Relaxed point defects in TeMg4As2 (R-3m)

Each is one defect in a periodic cell, named by the atoms that it adds and removes. Nearby atoms may have rearranged, and its site needn't be the most stable one. Unless it was free, the lattice is the bulk crystal's, which may come from another functional.

One interstitial H atom (As14HMg28Te7, charge +1), loosely relaxed in r2SCAN:
50
Lattice="8.4885 7.3512 0 -2.1221 11.0269 0 0 4.9008 10.1679" pbc="T T T"
Te 4.208 7.342 0.009
Te 2.091 10.988 0.033
Te 6.354 11.019 0.002
Te 4.236 14.705 0.004
Te 2.167 3.638 0.062
Te 8.475 7.402 0.107
Mg -0.019 2.558 1.738
Mg 2.125 6.125 1.733
Mg 0.027 9.734 1.701
Mg 4.254 9.801 1.73
Mg 6.351 13.482 1.719
Mg 4.161 17.112 1.697
Mg 2.166 13.469 1.765
As 0.013 4.932 3.275
As 2.134 8.572 3.258
As 6.354 8.634 3.311
As 0.028 12.276 3.31
As 4.241 12.27 3.294
As 2.131 15.938 3.298
As 6.387 15.91 3.298
Mg 6.369 18.393 3.825
Mg 4.246 7.343 4.141
Mg 0.023 7.355 4.146
Mg 2.119 11.005 4.142
Mg 6.362 11.08 4.148
Mg -0.006 14.714 4.149
Mg 4.231 14.705 4.158
H 5.541 17.897 5.66
Mg 0.006 4.899 6.034
Mg 2.135 8.552 6.03
Mg -0.026 12.228 6.039
Mg 6.305 8.648 6.051
Mg 4.209 12.249 6.062
Mg 6.39 15.831 6.055
Mg 2.105 15.92 6.054
As 0.015 7.317 6.927
As 4.235 7.333 6.91
As 2.086 10.981 6.9
As 6.35 11.056 6.92
As -0.036 14.672 6.908
As 4.217 14.689 6.913
As 6.279 18.318 7.002
Mg 2.125 6.099 8.474
Mg 0.162 9.624 8.535
Mg 4.214 9.793 8.475
Mg 2.095 13.457 8.457
Mg 6.33 13.466 8.486
Mg 4.151 17.095 8.523
Mg 6.3 21.053 8.558
Te -0.089 12.194 10.051

One interstitial H atom (As32HMg64Te16, charge -1), relaxed in r2SCAN:
113
Lattice="8.4885 -4.9008 -10.1679 0 9.8016 -10.1679 8.4885 4.9008 10.1679" pbc="T T T"
As 10.56 6.098 -17.13
As 8.484 2.447 -17.041
As 6.36 6.119 -17.043
Mg 8.496 4.908 -16.185
Mg 8.492 2.47 -14.29
Mg 6.378 6.126 -14.291
Mg 10.738 6.195 -14.325
As 8.531 4.935 -13.455
Mg 8.495 0.001 -11.898
Mg 6.379 3.688 -11.89
Mg 10.623 3.685 -11.888
Mg 4.244 7.362 -11.899
Mg 8.503 7.36 -11.895
Mg 12.728 7.35 -11.854
Te 8.487 -4.899 -10.168
Te 6.366 -1.224 -10.167
Te 12.732 2.449 -10.16
Te 4.242 2.454 -10.167
Te 8.487 2.451 -10.166
Te 2.122 6.13 -10.168
Te 6.361 6.129 -10.166
Te 10.603 6.125 -10.137
Te 14.853 6.129 -10.14
Te 12.732 9.801 -10.144
Mg 8.499 -2.459 -8.438
Mg 6.378 1.218 -8.444
Mg 10.621 1.213 -8.439
Mg 4.242 4.923 -8.443
Mg 8.488 4.905 -8.434
Mg 12.729 4.889 -8.438
Mg 2.123 8.595 -8.437
Mg 6.362 8.594 -8.44
Mg 10.597 8.583 -8.437
Mg 14.86 8.581 -8.438
As 12.733 0.038 -6.966
As 6.408 11.006 -6.978
As 4.246 -0.006 -6.893
As 8.538 -0.035 -6.876
As 2.119 3.679 -6.893
As 6.369 3.676 -6.892
As 10.609 3.672 -6.873
As 14.85 3.671 -6.873
As 12.728 7.346 -6.868
As 4.243 7.419 -6.874
As 8.486 7.354 -6.873
As 10.606 11.021 -6.875
Mg 10.745 -1.309 -6.006
Mg 6.384 -1.221 -6.043
Mg 8.491 2.43 -6.043
Mg 12.73 2.428 -6.021
Mg 4.244 2.452 -6.045
Mg 2.137 6.144 -6.043
Mg 6.349 6.143 -6.043
Mg 10.602 6.124 -6.027
Mg 14.854 6.122 -6.027
Mg 8.463 9.817 -6.018
Mg 12.726 9.803 -6.027
Mg 4.243 9.981 -5.998
H 4.273 12.196 -5.084
Mg 12.738 -0.147 -4.162
Mg 6.208 11.121 -4.167
Mg 4.248 0.004 -4.139
Mg 8.511 -0.009 -4.148
Mg 2.121 3.685 -4.14
Mg 6.372 3.684 -4.139
Mg 10.623 3.668 -4.124
Mg 14.842 3.665 -4.124
Mg 4.245 7.383 -4.147
Mg 8.482 7.38 -4.123
Mg 12.731 7.355 -4.121
Mg 10.588 11.027 -4.123
As 6.37 -1.215 -3.292
As 12.732 2.4 -3.29
As 4.246 2.461 -3.298
As 8.49 2.454 -3.293
As 2.126 6.136 -3.292
As 6.364 6.136 -3.294
As 10.604 6.133 -3.274
As 14.856 6.13 -3.274
As 8.429 9.846 -3.293
As 12.728 9.813 -3.274
As 10.579 -1.202 -3.207
As 4.24 9.758 -3.18
Mg 2.116 1.224 -1.728
Mg 6.377 1.224 -1.73
Mg 10.616 1.212 -1.727
Mg 14.855 1.214 -1.727
Mg 4.246 4.918 -1.729
Mg 8.485 4.905 -1.733
Mg 12.733 4.889 -1.722
Mg 6.353 8.592 -1.725
Mg 10.593 8.592 -1.724
Mg 8.473 12.264 -1.731
Te 4.246 0.003 -0.024
Te 8.49 -0.001 -0.006
Te 2.123 3.677 -0.024
Te 6.373 3.681 -0.029
Te 10.611 3.679 -0.001
Te 8.489 7.358 -0.001
Mg 8.477 2.443 1.724
Mg 12.729 2.444 1.731
Mg 4.249 2.453 1.687
Mg 6.353 6.117 1.727
Mg 10.595 6.119 1.724
Mg 8.481 9.807 1.732
As 8.444 4.872 3.289
Mg 10.597 3.68 4.124
Mg 8.485 7.337 4.124
Mg 6.242 3.602 4.159
Mg 8.478 4.899 6.019
As 10.615 3.687 6.875
As 8.493 7.359 6.876
As 6.412 3.712 6.963

One interstitial H atom (As32HMg64Te16, atomic moments summing to 0.5 μB), relaxed in r2SCAN:
113
Lattice="8.4885 -4.9008 -10.1679 0 9.8016 -10.1679 8.4885 4.9008 10.1679" pbc="T T T"
As 8.489 2.456 -17.052
As 6.362 6.127 -17.051
As 10.593 6.128 -17.077
Mg 8.489 4.908 -16.198
Mg 8.486 2.454 -14.301
Mg 6.361 6.122 -14.296
Mg 10.641 6.136 -14.307
As 8.496 4.912 -13.45
Mg 8.482 -0.002 -11.894
Mg 6.362 3.67 -11.888
Mg 10.573 3.663 -11.869
Mg 8.491 7.346 -11.895
Mg 4.237 7.35 -11.893
Mg 12.725 7.362 -11.851
Te 8.486 -4.897 -10.167
Te 6.366 -1.223 -10.168
Te 4.245 2.449 -10.167
Te 8.48 2.449 -10.163
Te 12.73 2.457 -10.168
Te 2.12 6.128 -10.168
Te 6.362 6.122 -10.171
Te 10.601 6.132 -10.153
Te 14.856 6.13 -10.151
Mg 4.245 4.909 -8.454
Mg 6.356 8.557 -8.466
Mg 8.489 -2.446 -8.446
Mg 6.362 1.23 -8.447
Mg 10.613 1.227 -8.444
Mg 8.488 4.91 -8.444
Mg 12.733 4.905 -8.445
Mg 2.124 8.593 -8.446
Mg 10.601 8.588 -8.441
Mg 14.861 8.587 -8.443
As 6.409 11.025 -6.986
As 4.242 0.001 -6.891
As 8.492 0.002 -6.888
As 12.731 0.009 -6.897
As 2.125 3.683 -6.895
As 6.365 3.686 -6.893
As 10.611 3.681 -6.885
As 14.854 3.677 -6.886
As 4.244 7.401 -6.88
As 8.485 7.361 -6.884
As 12.731 7.354 -6.881
As 10.606 11.029 -6.883
Mg 6.367 -1.222 -6.037
Mg 10.618 -1.227 -6.037
Mg 4.245 2.455 -6.038
Mg 8.487 2.457 -6.038
Mg 12.732 2.454 -6.03
Mg 2.13 6.139 -6.042
Mg 6.358 6.141 -6.039
Mg 10.606 6.134 -6.033
Mg 14.855 6.131 -6.035
Mg 8.48 9.813 -6.026
Mg 12.728 9.807 -6.031
Mg 4.258 9.886 -6.021
H 4.637 11.677 -5.119
Mg 4.239 -0.001 -4.135
Mg 8.484 0 -4.136
Mg 12.73 -0.014 -4.13
Mg 2.119 3.678 -4.139
Mg 6.361 3.681 -4.136
Mg 10.606 3.678 -4.13
Mg 14.851 3.673 -4.132
Mg 4.237 7.366 -4.141
Mg 8.479 7.36 -4.13
Mg 12.728 7.351 -4.131
Mg 10.596 11.026 -4.127
Mg 6.305 11.052 -4.127
As 6.362 -1.224 -3.283
As 10.601 -1.22 -3.271
As 12.727 2.448 -3.279
As 4.24 2.453 -3.289
As 8.482 2.454 -3.283
As 2.12 6.129 -3.287
As 6.356 6.134 -3.286
As 10.601 6.133 -3.276
As 14.852 6.128 -3.278
As 8.452 9.821 -3.284
As 12.721 9.803 -3.275
As 4.22 9.771 -3.186
Mg 2.111 1.219 -1.726
Mg 6.362 1.222 -1.724
Mg 10.608 1.223 -1.723
Mg 14.852 1.227 -1.717
Mg 4.24 4.909 -1.728
Mg 8.481 4.901 -1.724
Mg 12.734 4.901 -1.722
Mg 6.384 8.571 -1.704
Mg 10.609 8.572 -1.711
Mg 8.477 12.252 -1.719
Te 4.238 0.001 -0.016
Te 8.479 0.005 0
Te 12.724 0.008 0.011
Te 2.118 3.683 -0.013
Te 6.363 3.686 -0.015
Te 10.616 3.684 -0.005
Te 8.491 7.352 0.002
Mg 4.233 2.466 1.683
Mg 8.517 2.484 1.699
Mg 12.734 2.458 1.726
Mg 6.362 6.124 1.727
Mg 10.612 6.132 1.719
Mg 8.488 9.811 1.723
As 8.466 4.893 3.284
Mg 6.329 3.644 4.147
Mg 10.603 3.682 4.131
Mg 8.49 7.352 4.126
Mg 8.478 4.899 6.03
As 6.372 3.697 6.921
As 10.603 3.679 6.883
As 8.488 7.354 6.881
